Relaxed point defects in SiC (P63mc)

Each is one defect in a periodic cell, named by the atoms that it adds and removes. Nearby atoms may have rearranged, and its site needn't be the most stable one. Unless it was free, the lattice is the bulk crystal's, which may come from another functional.

Se in place of one C atom (C47SeSi48, charge +1, atomic moments summing to 0.3 μB), loosely relaxed in r2SCAN:
96
Lattice="0 0 10.0763 9.2329 5.3306 0 0 10.6612 0" pbc="T T T"
C 1.566 2.674 1.838
C 7.673 8.006 1.836
C 0.003 10.628 1.836
C 0.005 5.322 1.884
C 3.087 5.328 1.883
C 6.161 5.326 1.883
C 1.542 7.984 1.882
C 4.614 7.994 1.882
C 3.077 10.659 1.883
C 6.152 10.659 1.882
C 4.625 13.325 1.884
C 7.698 13.314 1.882
Si 0.001 1.771 2.195
Si 1.548 4.448 2.503
Si 4.622 4.438 2.514
Si 0.003 7.097 2.514
Si 3.08 7.102 2.517
Si 6.144 7.101 2.501
Si 1.548 9.755 2.5
Si 4.614 9.77 2.514
Si 7.69 9.781 2.501
Si 3.093 12.433 2.502
Si 6.158 12.432 2.516
Si 7.689 15.086 2.5
C 4.627 4.441 4.407
C 1.566 4.48 4.405
C 0.004 7.09 4.406
C 3.081 7.104 4.408
C 6.106 7.096 4.399
Se 9.216 7.096 4.435
C 1.575 9.724 4.399
C 4.608 9.776 4.406
C 7.677 9.819 4.399
C 3.13 12.433 4.404
C 6.158 12.431 4.408
C 7.667 15.056 4.4
Si 0.003 5.331 5.042
Si 6.154 5.322 5.041
Si 3.115 5.355 5.04
Si 1.549 7.954 5.041
Si 4.587 8.009 5.045
Si 3.085 10.653 5.041
Si 6.13 10.678 5.043
Si 4.661 13.335 5.04
Si 7.694 13.282 5.043
Si 1.834 2.828 5.155
Si 7.364 8.186 5.17
Si 0.006 10.281 5.165
C 0.003 5.325 6.922
C 3.089 5.332 6.923
C 6.159 5.325 6.921
C 1.546 7.976 6.924
C 4.603 7.994 6.927
C 3.08 10.657 6.921
C 6.148 10.669 6.926
C 4.63 13.325 6.923
C 7.693 13.307 6.925
C 1.567 2.674 6.965
C 7.675 8.003 6.971
C 0.002 10.63 6.968
Si 0.006 3.558 7.555
Si 3.119 3.57 7.571
Si 1.552 6.208 7.56
Si 4.62 6.226 7.557
Si 7.689 6.208 7.558
Si 0.004 8.835 7.563
Si 3.074 8.874 7.559
Si 6.12 8.901 7.561
Si 1.551 11.541 7.554
Si 7.689 11.541 7.559
Si 4.62 11.555 7.56
Si 6.17 14.204 7.557
C 0.006 3.551 9.44
C 3.108 3.564 9.447
C 4.626 6.221 9.45
C 7.696 6.214 9.442
C 0.006 8.852 9.443
C 6.136 8.895 9.441
C 1.544 11.546 9.439
C 6.168 14.211 9.449
C 1.546 6.207 9.451
C 3.075 8.882 9.451
C 7.697 11.538 9.451
C 4.616 11.551 9.451
Si 1.567 2.675 10.024
Si 7.672 8.007 10.021
Si 0.003 10.627 10.021
Si 0.005 5.326 10.069
Si 3.09 5.333 10.073
Si 6.158 5.325 10.068
Si 1.544 7.981 10.072
Si 4.611 7.996 10.072
Si 3.081 10.657 10.068
Si 6.151 10.663 10.072
Si 4.631 13.325 10.074
Si 7.697 13.311 10.072

Se in place of one C atom (C47SeSi48, charge +2), relaxed in HSE06:
96
Lattice="0 0 10.0763 9.2329 5.3306 0 0 10.6612 0" pbc="T T T"
Si 3.087 5.34 0.002
Si 1.544 7.984 0.002
Si 4.606 7.998 0.002
Si 6.148 10.67 0.002
Si 4.63 13.329 0.002
Si 7.692 13.314 0.002
C 1.566 2.68 1.836
C 7.667 8.011 1.836
C 0 10.63 1.836
C 4.622 2.669 1.888
C 0 5.325 1.894
C 3.084 5.332 1.888
C 6.16 5.332 1.894
C 1.538 7.989 1.888
C 4.612 8 1.887
C 3.074 10.663 1.894
C 6.149 10.663 1.888
C 7.696 13.319 1.888
Si -0.001 1.776 2.151
Si 4.619 4.443 2.516
Si 1.547 4.452 2.502
Si -0.001 7.103 2.516
Si 3.077 7.106 2.511
Si 6.14 7.109 2.502
Si 1.543 9.758 2.502
Si 4.613 9.774 2.516
Si 7.684 9.783 2.502
Si 3.091 12.44 2.502
Si 6.155 12.437 2.511
Si 7.688 15.089 2.502
Se 0.002 1.777 4.404
C 4.625 4.446 4.412
C 1.567 4.482 4.41
C 0 7.097 4.412
C 3.078 7.106 4.403
C 6.107 7.11 4.41
C 1.56 9.727 4.41
C 4.608 9.777 4.412
C 7.666 9.813 4.41
C 3.127 12.442 4.41
C 6.155 12.438 4.403
C 7.673 15.059 4.41
Si 0.001 5.336 5.049
Si 6.151 5.327 5.049
Si 3.113 5.364 5.041
Si 1.552 7.949 5.041
Si 4.571 8.008 5.041
Si 3.084 10.658 5.049
Si 6.122 10.695 5.041
Si 4.664 13.339 5.041
Si 7.683 13.28 5.041
Si 1.829 2.832 5.156
Si 7.407 8.161 5.156
Si 0.001 10.328 5.156
C 0.001 5.332 6.925
C 3.087 5.336 6.926
C 6.155 5.329 6.925
C 1.541 7.985 6.926
C 4.608 8 6.926
C 3.081 10.66 6.925
C 6.148 10.667 6.926
C 4.627 13.33 6.926
C 7.694 13.316 6.926
C 1.567 2.681 6.968
C 7.668 8.011 6.967
C 0.001 10.629 6.967
Si 0.002 3.574 7.56
Si 3.121 3.577 7.589
Si 1.546 6.213 7.564
Si 4.62 6.226 7.564
Si 7.678 6.208 7.56
Si 0.002 8.837 7.589
Si 3.072 8.882 7.564
Si 6.116 8.908 7.589
Si 1.559 11.539 7.56
Si 7.691 11.544 7.564
Si 4.617 11.557 7.564
Si 6.165 14.212 7.564
C 0.002 3.555 9.442
C 7.696 6.219 9.442
C 1.542 11.55 9.442
C 3.106 3.569 9.455
C 1.544 6.212 9.455
C 4.624 6.225 9.455
C 0.003 8.855 9.455
C 3.072 8.886 9.455
C 6.132 8.9 9.455
C 7.694 11.542 9.455
C 4.614 11.556 9.455
C 6.165 14.217 9.455
Si 1.567 2.68 10.022
Si 7.669 8.011 10.021
Si 0.001 10.631 10.022
Si 0.001 5.331 10.075
Si 6.156 5.33 10.075
Si 3.079 10.661 10.075

Se in place of one C atom (C47SeSi48), loosely relaxed in HSE06:
96
Lattice="0 0 10.0763 9.2329 5.3306 0 0 10.6612 0" pbc="T T T"
C 1.556 2.675 1.839
C 7.66 8.007 1.838
C 9.227 15.956 1.84
C 4.615 2.665 1.882
C 3.077 5.328 1.882
C 6.149 5.325 1.881
C 1.533 7.987 1.885
C 4.608 7.997 1.883
C 3.07 10.66 1.882
C 6.145 10.659 1.883
C 9.23 10.656 1.882
C 7.691 13.318 1.885
Si 9.223 7.102 2.206
Si 1.538 4.449 2.506
Si 4.612 4.439 2.518
Si 3.073 7.103 2.52
Si 6.136 7.099 2.51
Si 1.541 9.758 2.507
Si 4.606 9.773 2.521
Si 7.684 9.782 2.506
Si 3.083 12.434 2.506
Si 6.149 12.434 2.52
Si 9.228 12.429 2.522
Si 7.678 15.09 2.511
C 4.619 4.442 4.408
C 1.555 4.483 4.405
C 3.075 7.1 4.407
C 6.094 7.089 4.401
C 1.578 9.72 4.399
C 4.598 9.781 4.409
C 7.673 9.836 4.394
C 3.121 12.431 4.404
C 6.144 12.435 4.407
C 9.231 12.423 4.411
C 7.655 15.057 4.406
Se 9.175 7.091 4.469
Si 6.144 5.324 5.042
Si 3.106 5.352 5.043
Si 1.543 7.957 5.048
Si 3.075 10.653 5.043
Si 9.224 10.664 5.042
Si 4.648 13.338 5.043
Si 4.585 8.014 5.055
Si 6.124 10.674 5.052
Si 7.687 13.283 5.051
Si 1.823 2.829 5.154
Si 7.286 8.233 5.203
Si 0.003 10.239 5.184
C 3.077 5.332 6.925
C 6.153 5.327 6.924
C 1.54 7.976 6.93
C 4.592 7.989 6.935
C 3.07 10.655 6.926
C 6.138 10.677 6.934
C 9.224 10.657 6.926
C 4.617 13.325 6.926
C 7.68 13.312 6.931
C 1.56 2.678 6.964
C 7.668 8.001 6.985
C 9.225 15.959 6.979
Si 1.536 0.887 7.547
Si 6.109 8.903 7.548
Si 3.107 3.571 7.565
Si 1.544 6.21 7.56
Si 4.607 6.227 7.556
Si 7.688 6.213 7.562
Si 3.07 8.867 7.558
Si 9.231 8.881 7.55
Si 4.612 11.558 7.562
Si 7.675 11.55 7.558
Si 6.158 14.201 7.555
Si 9.227 14.165 7.558
C 1.535 0.887 9.435
C 3.098 3.565 9.448
C 7.684 6.211 9.447
C 6.129 8.896 9.446
C 9.231 8.883 9.438
C 6.159 14.21 9.45
C 1.536 6.21 9.452
C 4.617 6.222 9.45
C 3.066 8.887 9.453
C 7.691 11.538 9.452
C 4.606 11.55 9.454
C 9.231 14.185 9.451
Si 1.555 2.675 10.023
Si 7.667 8.006 10.022
Si 9.228 15.963 10.024
Si 3.08 5.336 10.071
Si 6.148 5.325 10.068
Si 1.538 7.984 10.074
Si 4.602 7.998 10.071
Si 3.07 10.661 10.068
Si 6.144 10.663 10.072
Si 9.23 10.656 10.068
Si 4.622 13.324 10.071
Si 7.688 13.311 10.073

Se in place of one C atom (C47SeSi48, charge +1, atomic moments summing to 0.2 μB), loosely relaxed in HSE06:
96
Lattice="0 0 10.0763 9.2329 5.3306 0 0 10.6612 0" pbc="T T T"
C 1.569 2.676 1.836
C 7.669 8.006 1.834
C 0.003 10.623 1.836
C 0.003 5.322 1.884
C 3.086 5.326 1.882
C 6.161 5.327 1.885
C 1.541 7.985 1.883
C 4.615 7.995 1.882
C 3.078 10.658 1.885
C 6.153 10.659 1.882
C 4.623 13.326 1.881
C 7.699 13.316 1.883
Si 0.001 1.771 2.169
Si 1.548 4.449 2.501
Si 4.621 4.438 2.514
Si 0.002 7.098 2.515
Si 3.08 7.102 2.511
Si 6.143 7.102 2.502
Si 1.549 9.755 2.502
Si 4.616 9.77 2.515
Si 7.689 9.78 2.5
Si 3.094 12.433 2.502
Si 6.156 12.433 2.511
Si 7.689 15.086 2.504
C 4.628 4.442 4.407
C 1.565 4.481 4.405
C 0.004 7.094 4.407
C 3.08 7.097 4.4
C 6.105 7.098 4.402
Se 9.215 7.094 4.434
C 1.576 9.72 4.402
C 4.611 9.774 4.408
C 7.673 9.823 4.399
C 3.13 12.431 4.405
C 6.154 12.436 4.401
C 7.67 15.055 4.405
Si 0.001 5.333 5.042
Si 6.154 5.323 5.042
Si 3.115 5.353 5.041
Si 1.554 7.949 5.042
Si 4.58 8.006 5.044
Si 3.087 10.651 5.043
Si 6.128 10.686 5.042
Si 4.66 13.337 5.041
Si 7.69 13.278 5.044
Si 1.84 2.832 5.157
Si 7.358 8.192 5.173
Si 0.009 10.278 5.169
C 0.001 5.327 6.922
C 3.087 5.332 6.924
C 6.159 5.325 6.922
C 1.546 7.978 6.925
C 4.609 7.991 6.926
C 3.082 10.653 6.923
C 6.149 10.667 6.925
C 4.627 13.324 6.924
C 7.693 13.312 6.926
C 1.568 2.676 6.965
C 7.671 8.005 6.972
C 0.003 10.624 6.972
Si 0.005 3.56 7.552
Si 3.119 3.571 7.574
Si 1.55 6.209 7.56
Si 4.619 6.223 7.556
Si 7.689 6.209 7.557
Si 0.004 8.831 7.574
Si 3.078 8.871 7.557
Si 6.118 8.903 7.571
Si 1.554 11.54 7.551
Si 7.689 11.545 7.557
Si 4.621 11.553 7.56
Si 6.167 14.204 7.557
C 0.006 3.552 9.437
C 3.106 3.563 9.45
C 4.626 6.22 9.449
C 7.696 6.212 9.44
C 3.076 8.882 9.45
C 1.546 11.545 9.436
C 7.697 11.539 9.45
C 6.168 14.212 9.449
C 1.546 6.207 9.451
C 0.007 8.853 9.452
C 6.138 8.895 9.451
C 4.615 11.551 9.451
Si 1.565 2.673 10.02
Si 7.676 8.004 10.019
Si 0.005 10.631 10.021
Si 0.004 5.326 10.068
Si 3.089 5.334 10.072
Si 6.158 5.325 10.069
Si 1.547 7.98 10.073
Si 4.61 7.995 10.071
Si 3.082 10.656 10.068
Si 6.152 10.665 10.071
Si 4.631 13.325 10.071
Si 7.695 13.311 10.072
